Relaxed point defects in Zr3Ir3GaSi2 (P-62m)

Each is one defect in a periodic cell, named by the atoms that it adds and removes. Nearby atoms may have rearranged, and its site needn't be the most stable one. Unless it was free, the lattice is the bulk crystal's, which may come from another functional.

One interstitial H atom (Ga2HIr6Si4Zr6), relaxed in PBEsol with the lattice free:
19
Lattice="-3.2248 -5.5855 0 6.4495 0 0 0 0 8.0299" pbc="T T T"
Zr 1.814 -3.185 0.042
Zr 5.022 -2.419 0.042
Zr 2.755 -0.023 0.042
Ga 6.422 -0.014 0.042
Si -0.028 -3.737 2.005
Ir 4.012 -4.2 2.059
Si 3.197 -1.876 2.055
Ir 0.776 -1.419 2.059
Ir 4.802 -0.008 2.059
H -0.028 -3.737 4.057
Zr 1.862 -3.221 4.057
Zr 5.03 -2.358 4.057
Zr 2.698 -0.047 4.057
Ga 6.422 -0.014 4.057
Ir 4.012 -4.2 6.055
Si -0.028 -3.737 6.11
Si 3.197 -1.876 6.059
Ir 0.776 -1.419 6.055
Ir 4.802 -0.008 6.055
